Relaxed structures from a DFT study of gaseous Mo(N2); name: (dinitrogen)molybdenum

They can include metastable forms and fragments. An ion may have rearranged or come apart. Learned potentials proposed many of the starting structures.

The neutral form of Mo(N2) (1 Mo and 2 N atoms, septet), relaxed in ωB97X-D3(BJ):
3
pbc="F F F"
Mo 1.856 2.101 0.661
N -0.948 -0.54 -0.523
N -0.908 -1.56 -0.138

The cation of Mo(N2) (1 Mo and 2 N atoms, charge +1, sextet), relaxed in ωB97X-D3(BJ):
3
pbc="F F F"
Mo 1.294 1.195 0.601
N -0.268 -0.247 -0.124
N -1.026 -0.948 -0.477

The anion of Mo(N2) (1 Mo and 2 N atoms, charge -1, sextet), relaxed in ωB97X-D3(BJ):
3
pbc="F F F"
Mo 2.132 2.277 0.792
N -1.34 -0.791 -0.715
N -0.792 -1.486 -0.078
